Relaxed crystal structures

TiO2 (Pbca), relaxed in r2SCAN+U:
{"group": "Pbca", "cell": {"a": 9.198, "b": 5.455, "c": 5.154}, "sites": [["Ti", "8c", 0.129, 0.0971, 0.862], ["O", "8c", 0.0106, 0.1496, 0.1813], ["O", "8c", 0.2303, 0.1111, 0.5347]]}

TiO2 (Pnma), relaxed in r2SCAN+U:
{"group": "Pnma", "cell": {"a": 9.457, "b": 2.972, "c": 4.878}, "sites": [["Ti", "4c", 0.1369, 0.25, 0.0716], ["O", "4c", 0.9709, 0.25, 0.7959], ["O", "4c", 0.2672, 0.25, 0.3655]]}

TiO2 (C2/m), relaxed in r2SCAN+U:
{"group": "C2/m", "cell": {"a": 14.184, "b": 2.976, "c": 4.701, "beta": 91.48}, "sites": [["Ti", "2a", 0, 0, 0], ["Ti", "4i", 0.658, 0, 0.5156], ["O", "4i", 0.0982, 0, 0.3043], ["O", "4i", 0.563, 0, 0.8118], ["O", "4i", 0.2244, 0, 0.6998]]}
